Relaxed point defects in Sn4SeS3 (Pm)

Each is one defect in a periodic cell, named by the atoms that it adds and removes. Nearby atoms may have rearranged, and its site needn't be the most stable one. Unless it was free, the lattice is the bulk crystal's, which may come from another functional.

One interstitial Sn atom (S18Se6Sn25, charge +1, atomic moments summing to 0.6 μB), relaxed in r2SCAN+rVV10:
49
Lattice="-8.9946 3.9959 -0.0091 0 11.9876 0 4.5057 0 -11.2395" pbc="T T T"
Sn 4.454 0.078 -11.18
Sn -4.438 8.032 -11.206
Sn 0.056 8.003 -11.154
Sn 0.196 4.084 -11.052
Sn -4.448 12.032 -11.131
Sn 0.117 12.048 -11.103
Sn 3.317 2.004 -8.58
Sn -1.365 5.912 -8.603
Sn 3.37 5.954 -8.592
Sn -1.294 13.971 -8.574
Sn -1.315 9.935 -8.53
Sn 3.255 9.961 -8.48
S -3.095 7.885 -8.366
S -3.032 11.963 -8.351
S -3.112 3.894 -8.33
S 1.571 3.98 -8.306
S 1.521 7.841 -8.263
S 1.489 11.979 -8.283
S -0.939 1.967 -5.954
S -1.047 5.794 -5.994
S -5.224 5.873 -5.982
S -5.038 9.91 -6.001
S -5.223 13.895 -5.952
S -1.4 9.828 -5.928
Sn 1.314 0.563 -5.752
Sn 1.335 6.981 -5.799
Sn -3.436 3.898 -5.695
Sn 0.931 3.896 -5.694
Sn -3.318 7.858 -5.693
Sn -3.34 11.952 -5.698
Sn 0.973 9.717 -5.014
Sn -2.379 2.085 -2.864
Sn -2.384 6.103 -2.879
Se -0.398 4.156 -2.751
Sn -6.902 6.082 -2.818
Sn -2.467 10.074 -2.771
Se -4.858 4.184 -2.657
Se -4.963 8.112 -2.701
Se -0.453 8.144 -2.686
Sn -6.894 10.082 -2.75
Se -4.901 12.132 -2.662
Se -0.459 12.078 -2.718
Sn -6.646 14.162 -2.513
S -2.639 2.082 -0.225
S -7.238 6.041 -0.216
S -2.644 6.111 -0.245
S -2.716 10.042 -0.173
S -7.181 10.079 -0.164
S -7.227 14.098 -0.07

S in place of one Sn atom (S19Se6Sn23, charge +2), loosely relaxed in r2SCAN+rVV10:
48
Lattice="-8.9946 3.9959 -0.0091 0 11.9876 0 4.5057 0 -11.2395" pbc="T T T"
Sn 0.111 3.985 -11.135
Sn -4.462 4.091 -11.147
Sn -4.26 11.974 -11.071
Sn 0.132 12 -11.13
Sn -4.287 8.043 -10.988
Sn -1.21 9.954 -8.56
Sn 3.258 9.953 -8.552
Sn 3.255 1.979 -8.546
Sn -1.248 5.95 -8.539
Sn 3.301 5.972 -8.486
Sn -1.233 13.988 -8.488
S 1.503 3.969 -8.388
S -2.994 7.944 -8.375
S 1.508 7.895 -8.423
S -2.985 11.924 -8.379
S 1.502 11.942 -8.376
S -3.036 3.932 -8.327
S -5.314 5.914 -5.98
S -0.761 9.896 -5.987
S -5.328 13.883 -5.966
S -0.768 1.916 -5.929
S -0.834 5.918 -5.94
S -5.25 9.888 -5.947
Sn 0.958 3.968 -5.756
Sn 1 7.89 -5.787
Sn -3.545 3.938 -5.697
Sn -3.473 7.876 -5.687
Sn -3.54 11.93 -5.727
Sn 1.013 11.913 -5.748
Sn -6.815 9.959 -2.956
Sn -2.411 2.071 -2.919
Sn -2.273 10.046 -2.908
Se -5.207 3.999 -2.807
Sn -6.937 6.113 -2.846
Se -4.852 7.998 -2.795
Se -0.055 8.382 -2.792
Se -4.982 12.104 -2.791
Se -0.535 4.204 -2.741
Se -0.413 12.141 -2.731
Sn -6.879 13.93 -2.573
S -2.132 5.831 -2.482
S -2.53 5.987 -0.455
S -2.695 2.058 -0.295
S -7.179 6.05 -0.254
S -7.057 10.01 -0.306
S -2.664 10.042 -0.301
Sn -4.405 8.069 -0.05
S -7.121 14.115 -0.121

S in place of one Sn atom (S19Se6Sn23, charge +1, atomic moments summing to 0.7 μB), loosely relaxed in r2SCAN+rVV10:
48
Lattice="-8.9946 3.9959 -0.0091 0 11.9876 0 4.5057 0 -11.2395" pbc="T T T"
Sn -4.401 4.034 -11.178
Sn -0.001 3.957 -11.203
Sn -4.304 12.012 -11.216
Sn 0.095 12.012 -11.186
Sn -4.293 8.043 -10.987
Sn -1.217 9.975 -8.551
Sn 3.266 9.952 -8.555
Sn 3.236 1.98 -8.525
Sn -1.232 5.956 -8.537
Sn 3.314 5.973 -8.472
Sn -1.251 13.985 -8.519
S -2.98 7.948 -8.363
S 1.518 7.896 -8.384
S -2.989 11.93 -8.351
S -3.029 3.942 -8.321
S 1.5 3.968 -8.349
S 1.503 11.933 -8.336
S -0.746 9.897 -5.968
S -5.294 13.894 -5.96
S -0.76 1.923 -5.939
S -5.304 5.911 -5.949
S -0.823 5.914 -5.935
S -5.239 9.901 -5.927
Sn -3.534 3.937 -5.677
Sn 0.975 3.956 -5.741
Sn -3.476 7.887 -5.691
Sn 0.98 7.894 -5.731
Sn -3.516 11.928 -5.704
Sn 1.016 11.92 -5.706
Sn -2.416 2.048 -2.887
Sn -6.81 10.02 -2.926
Sn -2.277 10.025 -2.902
Sn -6.909 14.017 -2.87
Se -5.079 4.107 -2.757
Sn -6.885 6.113 -2.826
Se -4.836 8.051 -2.792
Se -0.208 8.236 -2.762
Se -4.943 12.11 -2.769
Se -0.512 4.174 -2.701
Se -0.426 12.148 -2.727
S -2.164 5.733 -2.448
S -2.564 5.925 -0.443
S -2.71 2.072 -0.276
S -7.064 10.021 -0.29
S -2.662 10.056 -0.287
S -7.121 14.083 -0.277
S -7.172 6.069 -0.232
Sn -4.388 8.068 -0.05

Se in place of one Sn atom (S18Se7Sn23, charge +2), loosely relaxed in r2SCAN+rVV10:
48
Lattice="-8.9946 3.9959 -0.0091 0 11.9876 0 4.5057 0 -11.2395" pbc="T T T"
Sn 0.066 3.976 -11.158
Sn -4.441 4.058 -11.166
Sn -4.252 11.983 -11.06
Sn 0.121 12.007 -11.149
Sn -4.301 8.042 -11.007
Sn 3.252 9.949 -8.552
Sn 3.25 1.979 -8.532
Sn -1.256 5.947 -8.532
Sn 3.306 5.967 -8.48
Sn -1.207 9.962 -8.544
Sn -1.22 13.989 -8.492
S 1.505 3.971 -8.385
S -2.993 7.942 -8.378
S 1.502 7.889 -8.409
S -2.969 11.939 -8.376
S 1.5 11.936 -8.365
S -3.041 3.922 -8.33
S -5.314 5.907 -5.965
S -0.751 9.886 -5.973
S -5.328 13.877 -5.965
S -0.761 1.921 -5.936
S -0.836 5.909 -5.932
S -5.248 9.896 -5.941
Sn 0.978 3.96 -5.757
Sn 1.003 7.885 -5.773
Sn -3.549 3.928 -5.706
Sn -3.487 7.888 -5.718
Sn -3.534 11.926 -5.728
Sn 1.013 11.918 -5.735
Sn -2.415 2.051 -2.908
Sn -6.794 9.983 -2.943
Sn -2.304 10.041 -2.894
Se -5.151 4.03 -2.821
Sn -6.931 6.1 -2.824
Se -4.853 8.003 -2.793
Se -0.154 8.27 -2.789
Se -4.956 12.112 -2.789
Se -0.456 4.15 -2.748
Se -0.441 12.135 -2.734
Sn -6.899 13.949 -2.667
Se -2.095 5.95 -2.556
S -2.555 6.033 -0.379
S -2.695 2.078 -0.287
S -7.055 10.017 -0.302
S -2.666 10.043 -0.286
S -7.182 6.052 -0.237
S -7.111 14.095 -0.17
Sn -4.424 8.078 -0.015

Se in place of one Sn atom (S18Se7Sn23, charge +1, atomic moments summing to 0.7 μB), relaxed in r2SCAN+rVV10:
48
Lattice="-8.9946 3.9959 -0.0091 0 11.9876 0 4.5057 0 -11.2395" pbc="T T T"
Sn -4.401 4.028 -11.179
Sn -0.01 3.954 -11.191
Sn -4.299 12.018 -11.202
Sn 0.105 12.014 -11.192
Sn -4.305 8.05 -11.011
Sn 3.261 9.95 -8.555
Sn 3.238 1.976 -8.527
Sn -1.243 5.955 -8.532
Sn 3.305 5.972 -8.482
Sn -1.216 9.975 -8.546
Sn -1.246 13.98 -8.52
S 1.501 3.965 -8.354
S -2.989 7.946 -8.363
S 1.511 7.897 -8.379
S -2.984 11.931 -8.352
S -3.03 3.937 -8.318
S 1.5 11.93 -8.338
S -0.747 9.892 -5.961
S -5.291 13.886 -5.96
S -0.755 1.919 -5.941
S -5.304 5.907 -5.949
S -0.821 5.91 -5.93
S -5.238 9.902 -5.935
Sn -3.538 3.927 -5.684
Sn 0.984 3.949 -5.744
Sn -3.485 7.894 -5.699
Sn 0.982 7.894 -5.729
Sn -3.509 11.925 -5.708
Sn 1.019 11.915 -5.706
Sn -2.404 2.044 -2.887
Sn -6.805 10.031 -2.918
Sn -2.28 10.021 -2.896
Sn -6.902 14.011 -2.879
Sn -6.889 6.111 -2.811
Se -4.839 8.049 -2.784
Se -0.194 8.242 -2.751
Se -4.923 12.112 -2.767
Se -5.088 4.106 -2.746
Se -0.442 4.131 -2.733
Se -0.424 12.136 -2.727
Se -2.208 5.786 -2.556
S -2.608 5.965 -0.38
S -2.703 2.085 -0.277
S -7.065 10.029 -0.287
S -2.657 10.052 -0.281
S -7.116 14.083 -0.273
S -7.174 6.071 -0.218
Sn -4.401 8.072 -0.029

Sn in place of one S atom (S17Se6Sn25, charge -2), relaxed in r2SCAN+rVV10:
48
Lattice="-8.9946 3.9959 -0.0091 0 11.9876 0 4.5057 0 -11.2395" pbc="T T T"
Sn -4.379 4.017 -11.192
Sn 0.088 4.053 -11.184
Sn -4.432 7.986 -11.153
Sn 0.081 11.998 -11.18
Sn 0.065 7.931 -11.146
Sn -4.416 12.025 -11.144
Sn 3.343 1.979 -8.563
Sn -1.202 6.013 -8.564
Sn -1.217 10.014 -8.565
Sn -1.221 13.931 -8.585
S -2.952 3.919 -8.452
Sn 3.218 5.978 -8.537
Sn 3.279 9.959 -8.509
S -2.976 8 -8.425
S 1.547 3.872 -8.306
S 1.491 7.979 -8.316
S -3.01 11.936 -8.314
S 1.568 11.971 -8.319
S -0.764 1.829 -5.978
S -5.037 5.899 -6.009
S -0.715 9.976 -5.986
S -5.361 9.924 -5.936
S -5.289 13.885 -5.95
Sn -3.276 3.934 -5.824
Sn -3.358 7.919 -5.807
Sn 1.076 3.773 -5.685
Sn -0.87 5.89 -5.692
Sn 1.144 8.032 -5.655
Sn -3.603 11.905 -5.684
Sn 1.012 11.92 -5.697
Sn -2.297 6.102 -2.957
Sn -2.407 2.054 -2.87
Sn -6.864 6.055 -2.944
Sn -6.919 10.022 -2.9
Sn -2.386 10.057 -2.85
Sn -6.864 14.052 -2.914
Se -4.857 4.123 -2.75
Se -0.441 4.06 -2.653
Se -4.971 8.082 -2.722
Se -4.96 12.055 -2.716
Se -0.436 12.082 -2.738
Se -0.394 8.168 -2.627
S -2.702 2.02 -0.256
S -7.191 6.052 -0.271
S -7.226 10.039 -0.27
S -7.146 14.038 -0.25
S -2.702 10.049 -0.242
S -2.676 6.035 -0.127

Sn in place of one S atom (S17Se6Sn25, charge -1, atomic moments summing to 0.6 μB), relaxed in r2SCAN+rVV10:
48
Lattice="-8.9946 3.9959 -0.0091 0 11.9876 0 4.5057 0 -11.2395" pbc="T T T"
Sn -4.383 4.011 -11.201
Sn 0.065 4.027 -11.196
Sn -4.427 7.992 -11.175
Sn 0.055 7.971 -11.19
Sn 0.078 11.992 -11.188
Sn -4.382 12.025 -11.145
Sn 3.303 1.981 -8.561
Sn -1.31 6.017 -8.629
Sn -1.205 10.015 -8.559
Sn -1.205 13.938 -8.569
Sn 3.216 5.985 -8.522
Sn 3.275 9.964 -8.513
S -2.973 3.908 -8.434
S -2.999 8.014 -8.419
S 1.527 3.898 -8.265
S 1.495 7.979 -8.293
S -2.989 11.943 -8.313
S 1.544 11.962 -8.316
S -0.771 1.837 -5.956
S -5.078 5.901 -6.004
S -0.731 9.981 -5.967
S -5.273 9.898 -5.943
S -5.259 13.92 -5.942
Sn -3.297 3.947 -5.82
Sn -3.389 7.912 -5.814
Sn -0.833 5.904 -5.744
Sn -3.559 11.929 -5.682
Sn 1.011 11.917 -5.693
Sn 1.068 3.733 -5.632
Sn 1.126 8.077 -5.649
Sn -2.403 2.04 -2.866
Sn -6.854 6.043 -2.919
Sn -2.341 6.076 -2.867
Sn -6.912 10.029 -2.898
Sn -2.373 10.057 -2.862
Sn -6.845 14.044 -2.908
Se -4.847 4.112 -2.757
Se -0.44 4.054 -2.673
Se -4.934 8.067 -2.747
Se -4.952 12.05 -2.729
Se -0.423 12.082 -2.728
Se -0.395 8.134 -2.649
S -7.164 6.049 -0.257
S -7.204 10.026 -0.272
S -2.697 10.033 -0.252
S -2.713 2.029 -0.248
S -2.678 6.041 -0.202
S -7.13 14.048 -0.247

Sn in place of one Se atom (S18Se5Sn25, charge -2), relaxed in r2SCAN+rVV10:
48
Lattice="-8.9946 3.9959 -0.0091 0 11.9876 0 4.5057 0 -11.2395" pbc="T T T"
Sn -4.402 3.98 -11.176
Sn 0.155 4.015 -11.199
Sn 0.025 8.017 -11.2
Sn -4.413 12.029 -11.179
Sn 0.072 12.027 -11.237
Sn 3.296 2.043 -8.604
Sn -1.183 5.998 -8.584
Sn 3.278 5.953 -8.573
Sn -1.189 13.954 -8.591
Sn -1.228 9.97 -8.549
Sn 3.285 9.974 -8.547
S 1.527 3.959 -8.428
S -2.918 3.944 -8.321
S -2.936 7.939 -8.274
S 1.537 7.97 -8.3
S 1.551 11.931 -8.31
S -2.976 11.951 -8.322
S -0.73 1.84 -6.02
S -5.161 5.908 -5.986
S -0.703 5.918 -5.999
S -5.254 9.886 -5.966
S -5.194 13.925 -5.962
S -0.713 9.912 -5.94
Sn -3.422 3.939 -5.691
Sn 1.045 7.909 -5.679
Sn -3.47 11.926 -5.662
Sn 1.051 11.91 -5.695
Sn 0.983 3.882 -5.58
Sn -3.471 7.926 -5.633
Sn -2.43 2.016 -2.957
Sn -0.384 4.082 -2.882
Sn -2.388 6.12 -2.884
Sn -2.377 10.052 -2.859
Sn -6.771 14.07 -2.882
Se -4.8 4.106 -2.752
Sn -6.985 6.061 -2.765
Sn -7.009 10.045 -2.8
Se -5.069 8.088 -2.697
Se -0.41 8.153 -2.706
Se -0.429 12.023 -2.684
Se -4.916 12.057 -2.733
S -2.663 2.008 -0.284
S -2.696 6.117 -0.254
S -7.136 14.037 -0.264
S -7.184 6.003 -0.158
S -2.727 10.022 -0.245
S -7.226 10.05 -0.177
Sn -8.98 7.973 -0.01

Sn in place of one Se atom (S18Se5Sn25, charge -1, atomic moments summing to 0.6 μB), loosely relaxed in r2SCAN+rVV10:
48
Lattice="-8.9946 3.9959 -0.0091 0 11.9876 0 4.5057 0 -11.2395" pbc="T T T"
Sn -4.407 3.979 -11.166
Sn 0.153 3.998 -11.205
Sn -4.415 7.97 -11.216
Sn 0.063 8.01 -11.196
Sn -4.413 12.019 -11.174
Sn 0.083 12.015 -11.223
Sn 3.31 2.03 -8.575
Sn -1.199 5.995 -8.575
Sn 3.292 5.963 -8.571
Sn -1.216 13.952 -8.586
Sn -1.226 9.977 -8.543
Sn 3.285 9.98 -8.54
S 1.524 3.958 -8.369
S -2.94 3.949 -8.324
S -2.956 7.947 -8.271
S 1.542 7.964 -8.31
S -2.988 11.947 -8.322
S 1.549 11.946 -8.313
S -0.731 1.873 -6.009
S -5.215 5.938 -5.958
S -0.705 5.925 -5.994
S -5.282 9.879 -5.955
S -5.205 13.923 -5.953
S -0.714 9.919 -5.945
Sn 0.995 3.916 -5.665
Sn -3.448 3.952 -5.696
Sn -3.484 7.936 -5.656
Sn 1.049 7.927 -5.693
Sn -3.492 11.923 -5.671
Sn 1.046 11.916 -5.704
Sn -2.387 1.98 -2.959
Sn -0.371 4.072 -2.885
Sn -2.379 6.164 -2.911
Sn -2.376 10.053 -2.853
Sn -6.806 14.036 -2.892
Se -4.894 4.106 -2.759
Sn -6.992 10.045 -2.776
Sn -6.956 6.056 -2.736
Se -5.026 8.085 -2.711
Se -0.412 8.13 -2.718
Se -4.916 12.035 -2.744
Se -0.411 12.021 -2.702
S -2.664 2.011 -0.305
S -2.675 6.084 -0.279
S -7.152 14.031 -0.272
S -2.701 10.025 -0.243
S -7.199 10.052 -0.168
S -7.167 6 -0.148
